Relaxed surfaces of Mg2CoH5 (I4mm)

Miller indices refer to the conventional cell with roughly a = 4.4 Å, c = 6.5 Å. A slab's termination, or an adsorbate's site, needn't be the most stable one. Unless it was free, the lattice is the bulk crystal's, which may come from another functional.

A (101) slab (3 Co, 15 H and 6 Mg atoms), relaxed in r2SCAN with the first 8 atoms held:
24
Lattice="4.4123 0 0 -2.2062 3.9586 0 0 0 23.4941" pbc="T T F"
Mg 0 0.185 10.824
H 2.206 0.23 10.854
H -1.143 2.214 10.905
H 1.143 2.214 10.905
Co 2.206 1.502 11.707
H 1.143 1.029 12.671
H 3.27 1.029 12.671
Mg 0 2.914 12.655
H 2.206 2.785 7.019
H 1.048 0.728 7.216
H 3.364 0.728 7.216
Mg 0 2.623 7.427
Co 0 0.001 8.037
Mg 2.206 1.386 8.983
H -1.153 3.442 8.994
H 1.153 3.442 8.994
Mg 2.206 1.67 14.506
H -1.057 3.636 14.505
H 1.057 3.636 14.505
H 0 1.682 14.571
Co 0 2.986 15.374
Mg 0 0.385 16.122
H -1.019 2.636 16.457
H 1.019 2.636 16.457

A (100) slab (5 Co, 25 H and 10 Mg atoms), relaxed in r2SCAN:
40
Lattice="4.4123 0 0 0 6.5737 0 0 0 25.2716" pbc="T T F"
H 0.807 5.761 7.238
H 3.321 6.399 7.234
H 0.259 1.451 7.821
Mg 2.234 1.366 8.279
Co 4.41 6.538 8.297
Mg 2.232 5.056 8.4
H 3.18 3.264 9.143
H 1.09 3.401 9.324
H 1.093 6.485 9.344
H 3.392 0.033 9.405
Co 2.211 3.195 10.324
Mg 0.006 1.616 10.399
H 2.14 1.664 10.385
Mg 4.41 4.891 10.39
H 3.349 3.311 11.327
H 1.058 0.041 11.533
H 1.235 3.395 11.469
H 3.339 0.076 11.561
Mg 2.21 1.61 12.603
Mg 2.21 4.923 12.603
H 0.004 4.955 12.603
Co 0.004 6.488 12.603
H 1.081 0.076 13.645
H 3.362 0.041 13.673
H 3.185 3.395 13.737
H 1.07 3.311 13.879
Mg 0.001 1.616 14.806
H 2.28 1.664 14.821
Mg 0.01 4.891 14.816
Co 2.209 3.195 14.882
H 1.028 0.033 15.801
H 3.329 3.401 15.882
H 3.326 6.485 15.862
H 1.239 3.264 16.063
Mg 2.187 5.056 16.806
Mg 2.185 1.366 16.927
Co 0.009 6.538 16.909
H 4.161 1.451 17.385
H 3.613 5.761 17.968
H 1.098 6.399 17.971

A (301) slab (8 Co, 40 H and 16 Mg atoms), relaxed in r2SCAN with the first 25 atoms held:
64
Lattice="4.4123 0 0 -2.2062 10.1043 0 0 0 26.4427" pbc="T T F"
Co 2.206 2.728 11.037
Mg 0 4.389 11.408
H -1.143 9.516 11.466
H 1.143 9.516 11.466
H 1.143 2.637 12.106
H 3.27 2.637 12.106
Mg 0 7.596 12.126
H 2.206 7.649 12.138
Co 2.206 9.143 12.472
Mg 2.206 0.699 12.844
H -1.063 5.827 12.901
H 1.063 5.827 12.901
H -1.143 9.052 13.542
H 1.143 9.052 13.542
Mg 2.206 3.907 13.561
H 0 3.96 13.573
Co 0 5.454 13.907
H 1.143 2.138 14.336
H 3.27 2.138 14.336
Mg 2.206 7.114 14.279
Mg 0 0.218 14.997
H 2.206 0.271 15.009
H -1.063 5.363 14.977
H 1.063 5.363 14.977
Co 2.206 1.765 15.343
H 0.983 0.582 7.281
H 3.43 0.582 7.281
H 2.206 8.704 7.49
Mg 0 8.613 7.988
Co 2.206 10.07 8.266
H -1.047 6.796 8.582
H 1.047 6.796 8.582
Mg 2.206 1.371 8.661
H 0 4.923 9.084
H -1.137 9.8 9.307
H 1.137 9.8 9.307
Mg 2.206 5.007 9.51
Co 0 6.391 9.605
H 1.156 3.076 9.995
H 3.256 3.076 9.995
Mg 2.206 8.057 9.964
Mg 0 1.162 10.703
H -1.053 6.293 10.688
H 1.053 6.293 10.688
H 2.206 1.22 10.753
Mg 0 3.407 15.713
H -1.15 8.48 15.706
H 1.15 8.48 15.706
H 1.16 1.686 16.449
H 3.252 1.686 16.449
Mg 0 6.612 16.424
H 2.206 6.697 16.472
Co 2.206 8.2 16.755
Mg 0 9.66 16.949
H 1.062 4.763 17.064
H 3.35 4.763 17.064
Mg 2.206 3.218 17.799
H -1.194 8.241 17.897
H 1.194 8.241 17.897
Co 0 4.557 18.122
H 0 2.986 18.25
Mg 2.206 6.098 18.407
H -0.996 4.724 19.265
H 0.996 4.724 19.265

A (213) slab (7 Co, 35 H and 14 Mg atoms), relaxed in r2SCAN with the first 24 atoms held:
56
Lattice="4.5318 0 0 2.148 9.6296 0 0 0 25.2992" pbc="T T F"
H 3.839 4.722 10.808
Mg 2.546 9.541 10.789
H 4.874 9.581 10.86
Co 2.621 1.437 11.117
Mg 4.93 2.944 11.523
H 2.726 2.876 11.567
H 3.762 7.735 11.62
H 6.043 7.75 11.559
H 1.691 1.157 12.274
H 2.726 6.017 12.327
Mg 4.93 5.977 12.256
Co 2.621 7.502 12.583
H 3.895 4.186 13.025
H 2.726 8.941 13.033
Mg 4.93 9.009 12.989
H 1.614 4.171 13.086
Mg 2.782 2.412 13.722
H 1.691 7.223 13.74
H 0.578 2.453 13.793
Co 5.005 3.938 14.05
H 1.747 0.621 14.492
Mg 2.782 5.445 14.455
H 5.11 5.376 14.5
H 3.998 0.606 14.552
H 5.8 8.62 7.186
H 3.408 8.787 7.234
H 2.526 7.027 7.938
Mg 4.676 7.051 8.053
Co 2.365 8.495 8.29
H 3.772 5.1 8.493
H 0.182 0.366 8.57
Mg 2.498 0.106 8.682
H 1.404 5.187 8.702
H 4.893 3.476 9.385
H 5.939 8.213 9.43
Mg 2.54 3.667 9.585
Co 4.786 4.963 9.664
H 1.819 1.729 9.796
H 4.825 6.412 10.085
Mg 2.548 6.562 10.061
H 3.936 1.616 10.39
Mg 2.798 8.471 15.207
H 5.072 8.565 15.193
H 4.137 3.655 15.27
Co 2.856 0.413 15.512
Mg 0.602 1.766 15.769
H 1.765 6.686 15.871
H 3.925 6.745 15.908
H 3.004 1.831 16.058
Mg 5.124 5.134 16.604
H 2.008 0.168 16.763
Co 2.817 6.487 16.926
H 3.227 4.985 17.198
Mg 5.17 8.015 17.232
H 1.726 6.322 17.993
H 3.535 7.295 18.047
